Relaxed structures from a DFT study of gaseous HfCl2(OtBu); name: (tert-butoxo)dichlorohafnium

They can include metastable forms and fragments. An ion may have rearranged or come apart. Learned potentials proposed many of the starting structures.

The neutral form of HfCl2(OtBu) (4 C, 2 Cl, 9 H, 1 Hf and 1 O atoms, doublet), relaxed in ωB97X-D3(BJ):
17
pbc="F F F"
Hf -2.114 0.85 1.798
Cl -3.297 -0.824 2.956
Cl -2.536 3.158 1.994
C -0.085 -1.496 -0.793
C 0.3 -0.119 -0.252
C 0.391 0.913 -1.376
C 1.601 -0.182 0.548
O -0.735 0.302 0.639
H 0.685 -1.869 -1.486
H -0.19 -2.216 0.033
H -1.043 -1.441 -1.332
H -0.565 0.975 -1.918
H 1.18 0.637 -2.093
H 0.625 1.907 -0.966
H 2.435 -0.503 -0.095
H 1.842 0.807 0.965
H 1.505 -0.899 1.378

The cation of HfCl2(OtBu) (4 C, 2 Cl, 9 H, 1 Hf and 1 O atoms, charge +1, singlet), relaxed in ωB97X-D3(BJ):
17
pbc="F F F"
Hf -2.343 0.752 1.537
Cl -2.223 -0.385 3.514
Cl -2.226 3.018 1.807
C -0.058 -1.504 -1
C 0.206 -0.163 -0.329
C 0.441 0.959 -1.33
C 1.298 -0.244 0.729
O -1.04 0.184 0.397
H 0.838 -1.814 -1.558
H -0.28 -2.282 -0.253
H -0.894 -1.433 -1.712
H -0.39 1.029 -2.048
H 1.363 0.757 -1.897
H 0.561 1.926 -0.818
H 2.252 -0.51 0.251
H 1.43 0.726 1.233
H 1.065 -1.015 1.478

The anion of HfCl2(OtBu) (4 C, 2 Cl, 9 H, 1 Hf and 1 O atoms, charge -1, singlet), relaxed in ωB97X-D3(BJ):
17
pbc="F F F"
Hf -1.765 0.644 -2.249
Cl -1.701 -1.004 -4.001
Cl -3.098 2.642 -2.085
C 1.322 1.011 0.46
C 0.236 -0.06 0.301
C -0.609 -0.16 1.577
C 0.868 -1.418 -0.029
O -0.602 0.31 -0.76
H 0.857 1.988 0.664
H 2.01 0.763 1.287
H 1.9 1.099 -0.474
H -1.407 -0.905 1.438
H 0.009 -0.45 2.445
H -1.084 0.811 1.787
H 0.079 -2.172 -0.176
H 1.539 -1.755 0.78
H 1.446 -1.344 -0.964

The neutral form of HfCl(OtBu) (4 C, 1 Cl, 9 H, 1 Hf and 1 O atoms, singlet), relaxed in ωB97X-D3(BJ):
16
pbc="F F F"
Hf -1.012 1.159 -2.659
Cl -2.064 0.711 -4.715
C 0.014 1.05 1.356
C 0.108 0.034 0.217
C -0.82 -1.156 0.459
C 1.551 -0.424 0.003
O -0.318 0.689 -0.977
H -1.024 1.4 1.469
H 0.654 1.92 1.145
H 0.337 0.599 2.307
H -0.534 -1.694 1.376
H -0.77 -1.859 -0.388
H -1.861 -0.812 0.565
H 1.607 -1.126 -0.844
H 1.935 -0.931 0.902
H 2.197 0.439 -0.216

The cation of HfCl(OtBu) (4 C, 1 Cl, 9 H, 1 Hf and 1 O atoms, charge +1, doublet), relaxed in ωB97X-D3(BJ):
16
pbc="F F F"
Hf 0.698 -2.65 1.461
Cl 2.693 -3.079 0.47
C -0.527 -0.31 -1.382
C -0.202 0.13 0.039
C -1.352 0.878 0.698
C 1.117 0.886 0.127
O -0.017 -1.112 0.821
H 0.301 -0.895 -1.812
H -1.448 -0.911 -1.407
H -0.68 0.576 -2.015
H -1.111 1.13 1.742
H -2.276 0.281 0.673
H -1.536 1.816 0.154
H 1.358 1.137 1.172
H 1.042 1.826 -0.439
H 1.94 0.295 -0.303

The anion of HfCl(OtBu) (4 C, 1 Cl, 9 H, 1 Hf and 1 O atoms, charge -1, doublet), relaxed in ωB97X-D3(BJ):
16
pbc="F F F"
Hf -1.08 0.96 -2.765
Cl -1.863 1.693 -4.969
C 0.067 1.115 1.184
C 0.068 -0.066 0.202
C -0.83 -1.193 0.733
C 1.499 -0.583 0.001
O -0.431 0.369 -1.024
H -0.958 1.499 1.302
H 0.69 1.931 0.783
H 0.457 0.821 2.174
H -0.474 -1.572 1.706
H -0.848 -2.023 0.009
H -1.862 -0.822 0.848
H 1.495 -1.41 -0.726
H 1.94 -0.94 0.949
H 2.13 0.222 -0.407
